Relaxed point defects in NbCuS2 (P63mc)

Each is one defect in a periodic cell, named by the atoms that it adds and removes. Nearby atoms may have rearranged, and its site needn't be the most stable one. Unless it was free, the lattice is the bulk crystal's, which may come from another functional.

One S vacancy (Cu18Nb18S35), relaxed in r2SCAN:
71
Lattice="-10.156 0 0 5.078 -8.7953 0 0 0 13.1868" pbc="T T T"
S -3.415 -7.801 1.687
S 0 -7.815 1.706
S 3.415 -7.801 1.687
S -5.078 -4.92 1.687
S -1.693 -4.887 1.72
S 1.693 -4.887 1.72
S -6.773 -1.956 1.706
S -3.383 -1.956 1.706
S 0 -1.954 1.72
Nb -1.703 -6.845 3.243
Nb 1.703 -6.845 3.243
Nb -6.762 -3.916 3.243
Nb -3.394 -3.916 3.243
Nb -8.465 -0.966 3.243
Nb -5.078 -0.977 3.24
Nb -1.691 -0.966 3.243
Nb -5.078 -6.841 3.268
Nb 0 -3.909 3.257
S -3.382 -7.82 4.868
S 0 -7.821 4.853
S 3.382 -7.82 4.868
S -5.078 -4.882 4.868
S -1.695 -4.888 4.864
S 1.695 -4.888 4.864
S -6.768 -1.953 4.853
S -3.388 -1.953 4.853
S 0 -1.952 4.864
Cu -5.078 -6.841 6.134
Cu -1.685 -6.844 6.137
Cu 1.685 -6.844 6.137
Cu -6.772 -3.901 6.137
Cu -3.384 -3.901 6.137
Cu 0 -3.909 6.149
Cu -8.457 -0.983 6.137
Cu -5.078 -0.977 6.148
Cu -1.699 -0.983 6.137
S -1.696 -6.851 8.335
S 1.696 -6.851 8.335
S -5.078 -6.841 8.334
S -6.76 -3.906 8.335
S -3.396 -3.906 8.335
S -8.456 -0.97 8.335
S -1.7 -0.97 8.335
S 0 -3.909 8.353
S -5.078 -0.977 8.354
Nb -3.417 -7.8 9.861
Nb 0 -7.812 9.895
Nb 3.417 -7.8 9.861
Nb -5.078 -4.923 9.861
Nb -1.714 -4.899 9.887
Nb 1.714 -4.899 9.887
Nb -6.776 -1.958 9.895
Nb -3.38 -1.958 9.895
Nb 0 -1.929 9.887
S -1.767 -6.853 11.493
S 1.767 -6.853 11.493
S -6.723 -3.968 11.493
S -3.433 -3.968 11.493
S 0 -3.909 11.476
S -5.078 -0.977 11.495
S -8.49 -0.907 11.493
S -1.666 -0.907 11.493
Cu -3.824 -7.565 12.615
Cu 3.824 -7.565 12.615
Cu -5.078 -5.393 12.615
Cu 0 -7.774 12.699
Cu -1.699 -4.89 12.72
Cu 1.699 -4.89 12.72
Cu -6.809 -1.977 12.699
Cu -3.347 -1.977 12.699
Cu 0 -1.947 12.72
